Relaxed crystal structures

LiMg2AlS4 (I-4), relaxed in r2SCAN:
{"group": "I-4", "cell": {"a": 5.518, "c": 11.113}, "sites": [["Al", "2a", 0, 0, 0], ["Mg", "2b", 0, 0, 0.5], ["Mg", "2c", 0, 0.5, 0.25], ["Li", "2d", 0, 0.5, 0.75], ["S", "8g", 0.2363, 0.2329, 0.1201]]}

Mg2SeS (R3m), relaxed in r2SCAN:
{"group": "R3m", "cell": {"a": 4.102, "c": 20.128}, "sites": [["S", "3a", 0, 0, 0], ["Se", "3a", 0, 0, 0.5012], ["Mg", "3a", 0, 0, 0.1218], ["Mg", "3a", 0, 0, 0.629]]}
